Relaxed structures from a DFT study of interstitial O in amorphous In-Ga-Zn oxide (In:Ga:Zn = 1:2:1)

They can include metastable forms and reference structures, such as a clean host or a free molecule. Learned potentials proposed many of the starting structures, and made any amorphous part.

A periodic cell (Ga36In18O100Zn18), relaxed in r2SCAN:
172
Lattice="13.0226 0 0 0 13.0226 0 0 0 13.0226" pbc="T T T"
O 10.931 12.99 0.138
O 0.835 12.11 0.16
Zn 6.992 1.585 0.303
O 6.53 9.208 0.426
O 2.187 6.584 0.505
Ga 6.035 7.426 0.555
Zn 9.098 6.979 0.725
O 4.017 11.113 0.792
O 10.869 2.904 0.862
O 7.326 3.591 0.945
O 5.991 12.989 1.037
Zn 2.159 11.073 1.245
O 1.398 9.312 1.416
O 8.565 1.219 1.531
Ga 11.137 9.209 1.455
O 9.922 5.421 1.639
In 12.32 12.263 1.554
O 4.56 2.416 1.713
O 12.085 7.655 1.712
In 5.923 10.814 1.772
O 9.442 8.578 1.866
In 9.114 3.211 2.089
In 5.547 4.422 2.064
In 1.639 5.439 2.121
O 5.716 6.588 2.171
O 8.034 11.342 2.248
Zn 12.425 2.88 2.305
O 12.772 4.758 2.422
Ga 11.495 6.055 2.396
O 11.775 10.559 2.534
O 1.413 2.348 2.61
Zn 5.021 0.607 2.659
O 3.365 4.599 2.746
Ga 8.197 0.051 2.868
O 12.277 0.897 2.931
Zn 0.523 8.411 2.867
Ga 3.183 2.782 2.978
Ga 8.46 9.682 2.996
O 1.107 11.964 2.967
O 6.715 9.18 3.155
Ga 1.188 0.754 3.536
O 5.1 11.682 3.544
O 10.692 3.049 3.591
O 1.266 6.814 3.614
Ga 5.654 7.781 3.617
O 4.04 8.659 3.742
O 6.739 0.759 3.815
O 3.449 1.135 3.83
O 8.08 3.917 3.836
O 5.3 3.647 4.027
O 9.628 0.072 4.082
Ga 10.974 1.331 4.235
O 11.123 6.377 4.237
Zn 3.667 10.581 4.25
Ga 0.186 10.779 4.26
O 9.485 9.731 4.514
O 12.582 8.995 4.556
Zn 10.751 8.327 4.713
In 9.704 4.818 4.77
In 2.71 7.6 4.914
In 6.837 2.604 4.995
O 5.917 6.632 5.017
O 1.888 10.197 4.967
Ga 5.927 12.406 5.125
Ga 4.975 5.039 5.197
Zn 12.927 5.957 5.269
O 1.204 0.808 5.366
O 0.643 4.161 5.528
In 9.783 11.554 5.475
O 12.11 11.671 5.466
O 3.308 5.583 5.63
O 7.497 11.654 5.754
O 11.595 1.289 5.941
In 3.259 0.799 5.954
O 4.054 11.84 5.951
O 8.926 6.317 6.105
O 5.608 0.978 6.199
O 1.116 7.194 6.218
Zn 12.258 3.107 6.307
O 10.395 3.721 6.312
Ga 2.226 4.259 6.41
Ga 12.888 0.023 6.551
O 8.056 2.049 6.573
O 6.045 4.35 6.572
Zn 7.086 6.108 6.583
O 3.604 8.601 6.635
Zn 12.886 8.677 6.554
O 3.316 2.786 6.654
O 10.89 8.59 6.931
In 2.567 10.585 7.007
O 11.838 6.021 7.098
Ga 10.239 6.804 7.309
Ga 9.44 2.861 7.536
Zn 7.208 10.924 7.522
O 10.174 11.537 7.547
O 1.444 12.407 7.461
Ga 6.929 0.984 7.601
Zn 4.892 3.249 7.756
Ga 4.995 8.48 7.827
O 1.058 9.331 7.93
In 2.169 7.294 7.997
O 6.437 7.344 7.984
O 8.399 9.481 8.04
O 2.063 5.084 8.104
O 12.429 3.283 8.203
Ga 10.195 9.801 8.188
O 5.498 10.213 8.175
O 12.245 0.289 8.445
O 7.343 12.542 8.562
O 9.46 1.442 8.726
O 6.117 2.071 8.826
In 12.863 5.221 8.77
Ga 10.454 12.94 8.787
O 9.126 4.041 8.946
O 9.236 6.886 8.949
Ga 7.785 8.055 8.97
O 3.847 7.83 9.104
O 2.876 11.034 9.13
Ga 1.322 12.152 9.297
O 0.71 7.027 9.462
O 4.087 3.497 9.58
In 12.801 2.016 9.717
Ga 4.591 10.878 9.676
Ga 2.625 4.539 9.836
O 10.837 9.413 9.882
Ga 9.652 5.409 10.049
In 0.79 9.003 10.09
O 11.425 5.769 10.192
O 0.984 3.818 10.338
O 0.324 10.984 10.29
O 1.256 0.633 10.403
Ga 5.544 2.774 10.425
Zn 6.916 12.822 10.384
In 8.921 2.62 10.518
O 10.228 12.21 10.455
O 4.994 12.432 10.545
O 7.902 8.616 10.747
O 3.132 5.968 10.837
O 5.126 9.498 10.821
O 11.026 2.201 10.943
O 6.985 3.795 10.856
Ga 3.907 7.95 10.931
Zn 11.641 11.073 10.972
Ga 9.709 8.79 11.195
O 2.425 8.886 11.483
O 8.015 1.051 11.597
O 9.219 4.577 11.679
Ga 12.017 6.713 11.681
Ga 6.71 9.734 11.698
O 7.342 11.433 11.758
O 12.974 8.219 11.943
O 5.287 1.88 12.023
O 10.26 7.347 12.144
Ga 1.318 0.596 12.273
Zn 0.729 3.901 12.276
In 9.138 12.372 12.277
Ga 7.111 4.682 12.439
O 4.635 7.236 12.46
O 9.661 10.216 12.499
In 4.571 12.692 12.538
Ga 11.386 1.671 12.645
Ga 3.554 5.626 12.587
O 0.187 1.991 12.699
O 12.466 5.275 12.723
O 11.123 10.143 12.793
O 2.98 0.982 12.875
O 2.586 3.953 12.895
Zn 10.695 4.581 12.912
O 7.447 6.436 12.92
Ga 3.88 2.649 13.016
O 5.12 4.604 12.985
Ga 1.529 8.227 12.973

A periodic cell (Ga36In18O100Zn18), relaxed in HSE06:
172
Lattice="13.0226 0 0 0 13.0226 0 0 0 13.0226" pbc="T T T"
O 10.908 12.99 0.139
O 0.823 12.131 0.183
Zn 7.011 1.585 0.305
O 6.499 9.219 0.422
O 2.193 6.567 0.503
Ga 6.025 7.43 0.555
Zn 9.097 6.966 0.729
O 4.019 11.135 0.815
O 10.862 2.896 0.866
O 7.324 3.606 0.96
O 5.995 12.991 1.032
Zn 2.147 11.06 1.228
Ga 11.113 9.199 1.432
O 1.409 9.294 1.4
In 12.291 12.238 1.548
O 8.558 1.249 1.569
O 9.936 5.418 1.644
O 4.54 2.415 1.69
O 12.064 7.656 1.722
O 9.419 8.585 1.849
In 5.92 10.82 1.784
In 5.514 4.422 2.048
In 9.117 3.223 2.103
In 1.655 5.481 2.149
O 5.685 6.593 2.165
Zn 12.416 2.889 2.309
O 8.018 11.348 2.274
O 12.799 4.772 2.405
Ga 11.504 6.047 2.405
O 11.744 10.542 2.498
O 1.383 2.291 2.609
Zn 5.044 0.62 2.663
O 3.337 4.557 2.74
Ga 8.203 0.057 2.877
O 12.249 0.864 2.924
Ga 3.142 2.746 2.931
Zn 0.501 8.431 2.857
Ga 8.454 9.683 2.993
O 1.076 11.939 2.981
O 6.713 9.175 3.141
Ga 1.117 0.721 3.546
O 10.716 3.047 3.588
O 1.288 6.856 3.613
Ga 5.653 7.783 3.612
O 5.116 11.686 3.559
O 6.751 0.769 3.825
O 3.494 1.161 3.828
O 4.045 8.661 3.772
O 8.131 3.904 3.865
O 5.358 3.692 4.006
O 9.62 0.077 4.107
Ga 10.97 1.33 4.234
O 11.129 6.37 4.242
Zn 3.694 10.577 4.293
Ga 0.209 10.793 4.305
O 9.482 9.733 4.507
O 12.591 9.019 4.562
Zn 10.765 8.342 4.716
In 9.724 4.82 4.794
In 2.716 7.607 4.929
In 6.848 2.616 4.985
O 5.926 6.645 5.012
O 1.897 10.211 5.002
Ga 5.944 12.418 5.123
Ga 4.99 5.051 5.189
Zn 12.925 5.955 5.302
O 1.232 0.757 5.364
O 0.65 4.166 5.542
In 9.769 11.547 5.47
O 12.101 11.673 5.476
O 3.316 5.582 5.604
O 7.497 11.65 5.757
In 3.286 0.819 5.914
O 11.64 1.299 5.913
O 4.049 11.858 5.965
O 8.938 6.307 6.119
O 5.614 0.982 6.188
O 1.123 7.2 6.221
Zn 12.26 3.112 6.329
O 10.388 3.7 6.319
Ga 2.239 4.267 6.404
Ga 12.886 0.017 6.559
O 8.03 2.073 6.586
O 6.036 4.364 6.571
Zn 7.085 6.123 6.58
O 3.604 8.606 6.645
Zn 12.9 8.687 6.568
O 3.313 2.785 6.652
O 10.894 8.59 6.935
In 2.568 10.601 7.023
O 11.834 6.018 7.113
Ga 10.242 6.81 7.319
Ga 9.414 2.87 7.546
Zn 7.202 10.932 7.532
O 10.159 11.537 7.534
O 1.4 12.37 7.484
Ga 6.909 0.998 7.602
Zn 4.885 3.263 7.757
Ga 4.993 8.485 7.834
O 1.083 9.322 7.945
In 2.177 7.296 7.994
O 6.436 7.355 7.985
O 8.391 9.479 8.043
O 2.079 5.093 8.094
O 12.445 3.296 8.219
Ga 10.181 9.803 8.178
O 5.493 10.213 8.184
O 12.218 0.319 8.43
O 7.325 12.558 8.558
O 9.449 1.45 8.729
O 6.093 2.07 8.829
In 12.871 5.226 8.776
Ga 10.442 12.95 8.767
O 9.123 4.039 8.959
O 9.231 6.883 8.951
Ga 7.783 8.053 8.971
O 3.849 7.822 9.101
O 2.891 11.056 9.129
Ga 1.325 12.139 9.313
O 0.721 7.023 9.444
O 4.101 3.529 9.585
In 12.789 2.015 9.715
Ga 4.593 10.874 9.687
Ga 2.626 4.547 9.829
O 10.809 9.404 9.869
Ga 9.659 5.408 10.049
In 0.816 8.984 10.093
O 11.425 5.788 10.177
O 0.993 3.816 10.325
O 0.337 10.954 10.291
O 1.217 0.619 10.408
Ga 5.551 2.793 10.424
O 10.252 12.203 10.428
Zn 6.905 12.828 10.386
In 8.932 2.626 10.529
O 4.997 12.409 10.58
O 7.892 8.608 10.747
O 3.13 5.973 10.833
O 5.13 9.49 10.817
O 11.026 2.189 10.949
O 6.997 3.792 10.875
Ga 3.914 7.939 10.926
Zn 11.641 11.031 10.936
Ga 9.694 8.777 11.187
O 2.433 8.87 11.481
O 8.036 1.05 11.597
O 9.233 4.577 11.671
Ga 12.009 6.708 11.681
Ga 6.708 9.737 11.698
O 7.37 11.42 11.729
O 12.991 8.195 11.929
O 5.291 1.886 12.009
O 10.261 7.349 12.145
In 9.159 12.359 12.217
Ga 1.304 0.599 12.276
Zn 0.737 3.9 12.262
Ga 7.098 4.684 12.454
O 4.637 7.226 12.451
O 9.681 10.21 12.471
Ga 3.556 5.618 12.575
In 4.569 12.693 12.555
Ga 11.383 1.665 12.653
O 0.179 1.992 12.694
O 12.461 5.266 12.701
O 2.98 0.975 12.835
O 11.107 10.13 12.77
O 2.606 3.94 12.851
Zn 10.697 4.572 12.918
O 7.438 6.436 12.933
Ga 3.88 2.634 12.99
O 5.126 4.615 12.984
Ga 1.537 8.208 12.966

A periodic cell (Ga36In18O100Zn18, charge -1, net moment 1 μB), relaxed in r2SCAN:
172
Lattice="13.0226 0 0 0 13.0226 0 0 0 13.0226" pbc="T T T"
O 10.969 12.991 0.136
O 2.455 4.114 0.243
Zn 7.075 1.56 0.298
O 0.885 12.231 0.27
O 6.403 9.223 0.444
Ga 5.968 7.435 0.545
O 2.252 6.767 0.56
Zn 8.999 6.889 0.742
O 10.887 2.94 0.923
O 4.036 11.218 0.89
O 7.302 3.652 1.004
Ga 10.795 9.238 1.068
O 6.058 12.996 1.159
O 1.333 9.427 1.252
Zn 2.18 11.136 1.262
O 8.63 1.291 1.533
O 11.88 7.726 1.471
In 12.306 12.232 1.593
O 4.485 2.498 1.696
O 9.912 5.417 1.682
O 9.199 8.563 1.738
In 5.93 10.86 1.85
In 9.117 3.271 2.131
In 5.488 4.434 2.07
In 1.707 5.47 2.065
O 11.383 10.55 2.138
O 5.566 6.634 2.156
Zn 12.436 2.953 2.348
Ga 11.507 6.134 2.329
O 8.052 11.356 2.309
O 12.811 4.853 2.517
Zn 0.288 8.544 2.563
Zn 5.075 0.737 2.699
O 1.36 2.333 2.663
Ga 8.276 0.09 2.829
O 12.244 0.899 2.953
Ga 3.123 2.787 2.971
O 3.309 4.63 3.023
Ga 8.462 9.666 3.029
O 1.012 11.928 3.038
O 6.684 9.217 3.208
O 1.224 6.98 3.446
Ga 1.094 0.745 3.574
O 10.739 3.095 3.636
Ga 5.544 7.845 3.607
O 5.224 11.806 3.672
O 6.881 0.902 3.823
O 4.004 8.841 3.754
O 3.494 1.174 3.853
O 8.148 3.998 3.877
O 5.359 3.699 4.037
O 9.657 0.111 4.103
O 11.212 6.448 4.209
Ga 10.994 1.37 4.279
O 12.648 9.133 4.264
Ga 0.28 10.824 4.448
O 9.533 9.717 4.508
Zn 3.847 10.707 4.463
In 9.796 4.899 4.755
In 2.352 8.13 4.794
Zn 10.947 8.437 4.801
Zn 0.12 5.957 4.919
O 5.798 6.679 4.989
O 1.954 10.243 5.032
In 6.906 2.754 5.061
Ga 6.224 12.569 5.059
Ga 4.86 5.083 5.166
O 1.22 0.767 5.391
O 0.631 4.156 5.53
In 9.828 11.551 5.453
O 12.117 11.741 5.508
O 7.622 11.672 5.804
In 3.299 0.741 5.964
O 11.616 1.351 5.988
O 3.3 5.528 5.978
O 8.89 6.329 6.069
O 1.089 7.183 6.144
O 3.922 11.791 6.129
O 5.64 0.936 6.19
Zn 12.21 3.197 6.363
O 10.35 3.79 6.353
Ga 2.189 4.091 6.459
O 6.066 4.402 6.493
Zn 7.034 6.184 6.5
Ga 12.893 0.076 6.629
O 7.971 2.143 6.729
O 3.332 2.687 6.725
O 3.518 8.6 6.661
O 10.816 8.561 6.904
In 2.44 10.602 7.133
O 11.809 6.139 7.268
Ga 10.136 6.789 7.324
Zn 12.783 8.031 7.333
O 10.173 11.549 7.528
Ga 9.447 2.896 7.601
Zn 7.182 10.992 7.579
O 1.438 12.504 7.578
Ga 6.814 1.04 7.697
Zn 4.915 3.387 7.704
In 2.488 6.864 7.713
Ga 4.974 8.543 7.804
O 6.454 7.443 7.906
O 0.737 9.621 7.903
O 8.361 9.543 8.106
Ga 10.173 9.811 8.144
O 1.972 4.822 8.197
O 5.439 10.274 8.181
O 12.313 3.312 8.269
O 12.224 0.299 8.508
O 7.308 12.605 8.632
O 9.486 1.46 8.768
Ga 10.429 12.93 8.788
O 5.782 2.014 8.851
In 12.887 5.217 8.877
O 9.147 4.045 9.027
O 9.163 6.862 8.969
O 0.794 7.16 9.003
O 3.91 7.656 9.031
Ga 7.759 8.087 9.001
O 2.79 10.962 9.26
O 4.537 4.35 9.355
Ga 1.204 12.172 9.386
Ga 4.543 10.859 9.738
In 12.756 2.051 9.778
O 10.828 9.303 9.788
In 0.983 9.054 9.935
Ga 2.676 4.414 9.958
Ga 9.675 5.433 10.094
O 11.447 5.851 10.266
O 0.888 3.86 10.424
O 10.208 12.098 10.393
O 1.188 0.666 10.472
Ga 5.421 2.792 10.482
O 0.343 10.973 10.468
Zn 6.953 12.781 10.497
In 8.925 2.594 10.58
O 5.172 9.398 10.739
O 5.045 12.326 10.684
Ga 3.913 7.849 10.843
O 7.931 8.611 10.798
O 3.569 2.993 10.88
O 6.98 3.677 10.904
O 2.852 5.989 10.906
Zn 11.591 10.892 10.906
O 11.012 2.237 11.024
Ga 9.745 8.805 11.197
O 2.51 8.896 11.398
O 8.141 0.949 11.639
O 9.196 4.603 11.716
Ga 6.687 9.704 11.717
Ga 11.979 6.766 11.803
O 0.001 8.232 11.771
O 7.461 11.34 11.811
O 5.46 1.799 12.148
O 10.216 7.349 12.196
Ga 1.327 0.684 12.332
O 4.683 7.139 12.336
In 9.274 12.213 12.27
Zn 0.717 3.949 12.356
Ga 7.076 4.642 12.443
O 10.327 10.126 12.431
Ga 3.467 5.67 12.604
In 4.6 12.818 12.645
Ga 11.387 1.687 12.717
O 0.177 2.055 12.779
O 12.438 5.329 12.834
O 2.992 1.099 12.89
Ga 3.887 2.789 12.897
Zn 10.68 4.576 12.924
O 7.358 6.401 12.927
Ga 1.545 8.312 12.862
O 5.022 4.559 12.963

A periodic cell (Ga36In18O100Zn18, charge -1, net moment 1 μB), relaxed in HSE06:
172
Lattice="13.0226 0 0 0 13.0226 0 0 0 13.0226" pbc="T T T"
O 10.957 12.996 0.137
O 2.465 4.112 0.223
Zn 7.093 1.543 0.317
O 0.877 12.239 0.282
O 6.377 9.227 0.445
Ga 5.959 7.434 0.546
O 2.265 6.757 0.558
Zn 9 6.884 0.741
O 10.877 2.935 0.916
O 4.032 11.229 0.93
O 7.3 3.653 1.015
Ga 10.784 9.23 1.059
O 1.34 9.405 1.242
O 6.058 12.982 1.175
Zn 2.165 11.121 1.258
O 11.864 7.721 1.479
O 8.629 1.305 1.569
In 12.293 12.223 1.582
O 4.463 2.494 1.668
O 9.921 5.414 1.672
O 9.187 8.571 1.731
In 5.924 10.862 1.876
In 9.12 3.282 2.132
In 5.459 4.427 2.057
In 1.724 5.492 2.074
O 11.38 10.545 2.111
O 5.543 6.638 2.153
Zn 12.433 2.96 2.346
Ga 11.51 6.124 2.329
O 8.037 11.362 2.345
O 12.833 4.862 2.482
Zn 0.28 8.54 2.555
Zn 5.093 0.75 2.711
O 1.341 2.288 2.674
Ga 8.282 0.093 2.849
O 12.216 0.875 2.944
Ga 3.098 2.76 2.936
O 3.29 4.597 3.01
Ga 8.456 9.666 3.03
O 0.98 11.913 3.043
O 6.679 9.213 3.199
O 1.24 6.991 3.453
Ga 1.032 0.719 3.587
O 10.754 3.096 3.628
Ga 5.535 7.848 3.601
O 5.239 11.805 3.703
O 6.893 0.918 3.843
O 4.003 8.843 3.78
O 3.542 1.206 3.862
O 8.192 3.992 3.889
O 5.396 3.736 4.014
O 9.65 0.115 4.13
O 11.216 6.428 4.205
Ga 10.986 1.374 4.273
O 12.638 9.136 4.253
O 9.529 9.722 4.505
Zn 3.858 10.705 4.501
Ga 0.269 10.82 4.459
In 9.816 4.894 4.775
In 2.346 8.148 4.806
Zn 10.944 8.439 4.802
Zn 0.139 5.954 4.919
In 6.923 2.783 5.048
O 5.801 6.693 4.983
O 1.939 10.239 5.045
Ga 6.249 12.583 5.063
Ga 4.879 5.094 5.159
O 1.238 0.714 5.389
O 0.632 4.155 5.539
In 9.821 11.546 5.455
O 12.104 11.73 5.518
O 7.628 11.674 5.816
In 3.312 0.754 5.936
O 11.658 1.356 5.955
O 3.319 5.514 5.979
O 8.906 6.322 6.074
O 1.099 7.184 6.144
O 3.877 11.801 6.148
O 5.627 0.917 6.201
Zn 12.206 3.197 6.385
O 10.331 3.752 6.352
Ga 2.193 4.096 6.46
O 6.092 4.404 6.46
Zn 7.04 6.205 6.489
Ga 12.885 0.064 6.634
O 7.931 2.153 6.738
O 3.319 2.681 6.728
O 3.513 8.602 6.669
O 10.816 8.563 6.913
In 2.423 10.612 7.142
O 11.803 6.139 7.278
Ga 10.138 6.798 7.332
Zn 12.788 8.021 7.343
O 10.158 11.551 7.527
Ga 9.405 2.897 7.608
Zn 7.178 11.001 7.592
O 1.388 12.471 7.605
Ga 6.776 1.054 7.704
Zn 4.918 3.406 7.673
In 2.484 6.869 7.711
Ga 4.967 8.546 7.809
O 6.454 7.456 7.904
O 0.77 9.59 7.923
O 8.355 9.545 8.119
Ga 10.161 9.815 8.142
O 1.952 4.839 8.183
O 5.437 10.272 8.191
O 12.319 3.325 8.285
O 12.189 0.345 8.483
O 7.255 12.623 8.642
O 9.451 1.459 8.771
O 5.749 2.058 8.85
Ga 10.42 12.944 8.777
In 12.893 5.218 8.877
O 9.132 4.038 9.035
O 9.156 6.855 8.967
O 0.797 7.15 9.005
O 3.906 7.653 9.026
Ga 7.757 8.084 9.004
O 4.5 4.552 9.182
O 2.812 10.989 9.262
Ga 1.236 12.153 9.412
Ga 4.553 10.856 9.749
In 12.757 2.047 9.767
O 10.807 9.299 9.782
Ga 2.694 4.434 9.946
In 0.992 9.032 9.943
Ga 9.677 5.427 10.087
O 11.445 5.854 10.249
O 0.925 3.837 10.409
O 10.231 12.098 10.376
O 1.162 0.653 10.476
Ga 5.469 2.701 10.536
O 0.351 10.948 10.462
Zn 6.962 12.754 10.519
In 8.942 2.597 10.591
O 5.179 9.39 10.738
O 5.058 12.296 10.735
Ga 3.915 7.838 10.838
O 7.928 8.601 10.799
O 3.697 3.118 10.873
O 6.976 3.666 10.922
O 2.851 6.003 10.907
Zn 11.596 10.867 10.884
O 11.02 2.218 11.018
Ga 9.737 8.8 11.196
O 2.515 8.887 11.393
O 8.158 0.947 11.641
O 9.207 4.593 11.699
Ga 6.688 9.697 11.723
Ga 11.975 6.76 11.788
O 0.015 8.207 11.764
O 7.506 11.312 11.799
O 5.47 1.756 12.174
O 10.221 7.349 12.192
In 9.3 12.209 12.234
Ga 1.317 0.684 12.335
Zn 0.727 3.949 12.337
O 4.69 7.129 12.326
O 10.333 10.115 12.42
Ga 7.04 4.639 12.461
Ga 3.473 5.662 12.593
Ga 11.39 1.686 12.716
In 4.59 12.806 12.679
O 2.993 1.091 12.845
O 0.174 2.055 12.777
O 12.435 5.32 12.801
Ga 3.871 2.785 12.862
Zn 10.68 4.571 12.921
O 7.352 6.394 12.94
Ga 1.554 8.295 12.855
O 5.035 4.569 12.978

A periodic cell (Ga36In18O100Zn18, charge -2), relaxed in r2SCAN:
172
Lattice="13.0226 0 0 0 13.0226 0 0 0 13.0226" pbc="T T T"
O 2.966 1.016 0.016
O 10.949 12.995 0.137
O 0.844 12.2 0.248
Zn 7.05 1.577 0.284
O 2.428 4.137 0.332
O 6.417 9.227 0.443
Ga 5.969 7.441 0.544
O 2.249 6.78 0.569
Zn 8.998 6.877 0.723
O 10.899 2.937 0.921
O 4.04 11.197 0.896
O 7.298 3.671 1.013
Ga 10.794 9.234 1.064
O 1.325 9.436 1.247
Zn 2.177 11.147 1.242
O 6.065 12.98 1.189
O 8.613 1.306 1.52
O 11.885 7.728 1.468
In 12.289 12.231 1.592
O 4.476 2.505 1.707
O 9.92 5.416 1.665
O 9.201 8.549 1.737
In 5.93 10.856 1.859
In 9.118 3.281 2.115
In 5.482 4.433 2.079
In 1.713 5.456 2.064
O 11.351 10.557 2.137
O 5.579 6.64 2.159
Zn 12.437 2.96 2.349
Ga 11.506 6.137 2.323
O 8.06 11.354 2.311
O 12.807 4.861 2.523
Zn 0.305 8.532 2.56
Zn 5.067 0.736 2.7
O 1.351 2.345 2.682
Ga 8.275 0.095 2.811
O 12.246 0.896 2.951
Ga 3.119 2.791 2.983
Ga 8.474 9.666 3.024
O 1.007 11.927 3.031
O 3.306 4.635 3.076
O 6.696 9.218 3.213
O 1.233 6.976 3.447
Ga 1.101 0.742 3.574
O 10.739 3.095 3.631
Ga 5.554 7.846 3.607
O 4.012 8.842 3.75
O 5.235 11.799 3.692
O 6.892 0.904 3.825
O 3.475 1.154 3.838
O 8.16 4.008 3.868
O 5.367 3.675 4.028
O 9.658 0.112 4.092
O 11.213 6.451 4.205
O 12.641 9.134 4.247
Ga 10.996 1.373 4.276
Ga 0.282 10.821 4.441
O 9.537 9.716 4.51
Zn 3.852 10.701 4.473
In 9.803 4.902 4.757
In 2.371 8.113 4.799
Zn 10.951 8.436 4.806
Zn 0.13 5.95 4.914
O 5.8 6.677 4.983
O 1.951 10.227 5.022
In 6.929 2.761 5.058
Ga 4.87 5.07 5.149
Ga 6.253 12.57 5.057
O 1.223 0.749 5.392
O 0.627 4.146 5.526
In 9.831 11.555 5.45
O 12.119 11.736 5.507
O 7.637 11.663 5.812
In 3.311 0.735 5.957
O 11.621 1.35 5.985
O 3.315 5.527 5.972
O 8.901 6.336 6.07
O 1.105 7.169 6.146
O 3.897 11.777 6.137
O 5.636 0.912 6.189
O 10.342 3.775 6.347
Zn 12.209 3.199 6.382
Ga 2.195 4.088 6.448
O 6.12 4.397 6.439
Zn 7.039 6.181 6.499
Ga 12.895 0.073 6.631
O 3.526 8.595 6.649
O 7.973 2.119 6.727
O 3.356 2.693 6.659
O 10.825 8.561 6.905
In 2.424 10.59 7.129
O 11.817 6.131 7.275
Ga 10.147 6.791 7.328
Zn 12.799 8.01 7.338
O 10.183 11.558 7.529
Ga 9.438 2.891 7.604
Zn 7.189 11.008 7.601
O 1.434 12.496 7.585
Ga 6.785 1.055 7.714
Zn 4.934 3.429 7.676
In 2.517 6.823 7.716
Ga 4.975 8.548 7.799
O 6.46 7.454 7.896
O 0.715 9.625 7.894
O 8.371 9.55 8.104
Ga 10.184 9.817 8.141
O 1.955 4.803 8.178
O 5.444 10.276 8.184
O 12.278 3.311 8.287
O 12.23 0.31 8.511
O 7.292 12.618 8.648
O 9.482 1.465 8.778
Ga 10.436 12.943 8.793
O 5.771 2.022 8.868
In 12.921 5.205 8.889
O 9.114 4.054 9.013
O 9.168 6.868 8.968
O 0.816 7.161 8.998
O 3.888 7.697 9.027
Ga 7.763 8.094 8.997
O 4.53 4.369 9.254
O 2.78 10.933 9.258
Ga 1.207 12.168 9.391
Ga 4.533 10.83 9.745
In 12.771 2.063 9.799
O 10.833 9.3 9.784
In 1.007 9.054 9.924
Ga 2.786 4.368 9.954
Ga 9.686 5.427 10.081
O 11.456 5.862 10.248
Ga 5.284 2.956 10.421
O 0.917 3.861 10.405
O 10.224 12.091 10.388
O 1.204 0.656 10.48
O 0.345 10.964 10.464
Zn 6.887 12.851 10.507
In 8.884 2.618 10.582
O 5.179 9.373 10.736
O 5.01 12.3 10.693
Ga 3.903 7.81 10.845
O 7.935 8.621 10.793
O 6.93 3.689 10.925
O 2.866 5.982 10.91
Zn 11.599 10.88 10.919
O 10.999 2.234 11.017
O 3.502 3.005 11.078
Ga 9.749 8.8 11.191
O 2.519 8.895 11.399
O 8.139 0.959 11.633
O 9.218 4.592 11.693
Ga 6.686 9.716 11.713
Ga 11.989 6.762 11.793
O 0.006 8.232 11.762
O 7.442 11.36 11.798
O 5.452 1.771 12.156
O 10.225 7.347 12.192
In 9.26 12.226 12.242
Ga 1.338 0.667 12.343
Zn 0.76 3.95 12.333
O 4.671 7.142 12.355
O 10.325 10.121 12.427
Ga 6.987 4.651 12.457
Ga 3.453 5.657 12.618
Ga 11.389 1.685 12.706
O 0.183 2.049 12.75
In 4.61 12.816 12.658
O 12.45 5.32 12.816
Ga 3.851 2.725 12.907
Zn 10.695 4.562 12.901
O 7.355 6.406 12.912
Ga 1.548 8.316 12.86
O 5.021 4.587 13
